Relaxed point defects in Zr4BN3 (Pm-3m)

Each is one defect in a periodic cell, named by the atoms that it adds and removes. Nearby atoms may have rearranged, and its site needn't be the most stable one. Unless it was free, the lattice is the bulk crystal's, which may come from another functional.

Ge in place of one Zr atom (B8GeN24Zr31), relaxed in r2SCAN:
64
Lattice="9.3137 0 0 0 9.3137 0 0 0 9.3137" pbc="T T T"
Ge 0.02 0.006 0.001
N 2.392 0.002 0.001
Zr 4.659 0.002 0.001
N 6.912 0.002 0.001
Zr 2.33 2.33 0.001
N 4.661 2.32 0.001
Zr 6.991 2.326 0.001
N 0.005 2.397 0.001
Zr 0.004 4.659 0.001
N 2.322 4.659 0.001
Zr 4.661 4.659 0.001
N 7 4.659 0.001
N 0.005 6.917 0.001
Zr 2.329 6.988 0.001
N 4.661 6.998 0.001
Zr 6.992 6.991 0.001
Zr 2.33 0.002 2.329
N 4.661 0.002 2.319
Zr 6.991 0.002 2.326
Zr 0.004 2.328 2.328
B 2.329 2.327 2.327
Zr 4.661 2.33 2.329
B 6.993 2.327 2.326
N 0.004 4.659 2.319
Zr 2.332 4.659 2.33
N 4.661 4.659 2.326
Zr 6.99 4.659 2.329
Zr 0.004 6.99 2.327
B 2.329 6.991 2.327
Zr 4.661 6.988 2.329
B 6.993 6.991 2.326
N 0.005 0.002 2.399
Zr 0.004 0.002 4.658
N 2.322 0.002 4.658
Zr 4.661 0.002 4.658
N 7 0.002 4.658
N 0.004 2.32 4.658
Zr 2.332 2.33 4.658
N 4.661 2.327 4.658
Zr 6.99 2.33 4.658
Zr 0.004 4.659 4.658
N 2.329 4.659 4.658
Zr 4.661 4.659 4.658
N 6.993 4.659 4.658
N 0.004 6.998 4.658
Zr 2.332 6.988 4.658
N 4.661 6.991 4.658
Zr 6.99 6.989 4.658
N 0.005 0.002 6.919
Zr 2.33 0.002 6.988
N 4.661 0.002 6.997
Zr 6.991 0.002 6.991
Zr 0.004 2.328 6.989
B 2.329 2.327 6.99
Zr 4.661 2.33 6.987
B 6.993 2.327 6.99
N 0.004 4.659 6.997
Zr 2.332 4.659 6.987
N 4.661 4.659 6.99
Zr 6.99 4.659 6.988
Zr 0.004 6.99 6.989
B 2.329 6.991 6.99
Zr 4.661 6.988 6.987
B 6.993 6.991 6.99

Ge in place of one B atom (B7GeN24Zr32), relaxed in r2SCAN:
64
Lattice="9.3137 0 0 0 9.3137 0 0 0 9.3137" pbc="T T T"
Zr 0.006 0.005 0.004
Zr 4.658 0.005 0.004
Zr 0.007 4.656 0.004
Zr 4.658 4.656 0.004
Ge 2.332 2.331 2.33
Zr 4.781 2.33 2.33
B 6.989 2.331 2.33
Zr 9.197 2.331 2.33
N 4.674 4.673 2.33
Zr 6.99 4.671 2.33
N 9.304 4.673 2.33
Zr 2.332 4.78 2.33
B 2.332 6.988 2.33
Zr 4.673 6.988 2.33
B 6.989 6.987 2.33
Zr 9.305 6.988 2.33
Zr 2.332 9.195 2.33
N 4.674 9.302 2.33
Zr 6.989 9.304 2.33
N 9.304 9.302 2.33
Zr 0.007 0.005 4.656
Zr 4.658 0.005 4.655
N 4.674 2.331 4.672
Zr 6.99 2.331 4.671
N 9.304 2.331 4.672
Zr 0.007 4.657 4.656
N 2.333 4.673 4.672
Zr 4.658 4.656 4.655
N 6.989 4.663 4.663
N -0.001 6.987 4.663
Zr 2.332 6.988 4.67
N 4.665 6.987 4.663
Zr 6.989 6.987 4.664
N 2.333 9.302 4.672
N 6.989 9.311 4.663
Zr 2.332 2.33 4.779
B 2.332 2.331 6.987
Zr 4.673 2.331 6.987
B 6.989 2.331 6.987
Zr 9.305 2.331 6.987
N -0.001 4.663 6.987
Zr 2.332 4.671 6.987
N 4.665 4.663 6.987
Zr 6.989 4.665 6.987
B 2.332 6.987 6.987
Zr 4.666 6.987 6.987
B 6.989 6.987 6.987
Zr 9.312 6.988 6.987
N 0 9.312 6.987
Zr 2.332 9.304 6.987
N 4.665 9.311 6.987
Zr 6.989 9.31 6.987
Zr 2.332 2.331 9.195
N 4.674 2.331 9.302
Zr 6.989 2.331 9.303
N 9.304 2.331 9.302
N 2.333 4.673 9.302
N 6.989 4.663 9.311
N 0 6.987 9.311
Zr 2.332 6.988 9.303
N 4.665 6.987 9.311
Zr 6.989 6.987 9.309
N 2.333 9.302 9.302
N 6.989 9.311 9.311

Ge in place of one N atom (B8GeN23Zr32), relaxed in r2SCAN:
64
Lattice="9.3137 0 0 0 9.3137 0 0 0 9.3137" pbc="T T T"
Ge 2.328 0 0
Zr 4.817 0 0
N 6.985 0 0
Zr 9.153 0 0
Zr 6.985 2.349 0
N 4.682 2.369 0
N 9.289 2.369 0
Zr 2.328 2.481 0
N 2.328 4.657 0
Zr 4.703 4.657 0
N 6.985 4.657 0
Zr 9.267 4.657 0
Zr 2.328 6.832 0
N 4.682 6.944 0
N 9.289 6.944 0
Zr 6.985 6.965 0
Zr 6.985 0 2.349
B 2.328 2.344 2.344
Zr 4.66 2.33 2.33
B 6.985 2.332 2.332
Zr 9.31 2.33 2.33
N 4.664 4.657 2.333
Zr 6.985 4.657 2.341
N 9.307 4.657 2.333
B 2.328 6.97 2.344
Zr 4.66 6.984 2.33
B 6.985 6.982 2.332
Zr 9.31 6.984 2.33
N 4.682 0 2.369
N 9.289 0 2.369
Zr 2.328 4.657 2.363
Zr 2.328 0 2.481
N 2.328 0 4.657
Zr 4.703 0 4.657
N 6.985 0 4.657
Zr 9.267 0 4.657
N 4.664 2.333 4.657
Zr 6.985 2.341 4.657
N 9.307 2.333 4.657
Zr 2.328 2.363 4.657
N 2.328 4.657 4.657
Zr 4.674 4.657 4.657
N 6.985 4.657 4.657
Zr 9.296 4.657 4.657
Zr 2.328 6.951 4.657
N 4.664 6.98 4.657
Zr 6.985 6.973 4.657
N 9.307 6.98 4.657
Zr 2.328 0 6.832
N 4.682 0 6.944
N 9.289 0 6.944
Zr 6.985 0 6.965
B 2.328 2.344 6.97
Zr 4.66 2.33 6.984
B 6.985 2.332 6.982
Zr 9.31 2.33 6.984
Zr 2.328 4.657 6.951
N 4.664 4.657 6.98
Zr 6.985 4.657 6.973
N 9.307 4.657 6.98
B 2.328 6.97 6.97
Zr 4.66 6.984 6.984
B 6.985 6.982 6.982
Zr 9.31 6.984 6.984
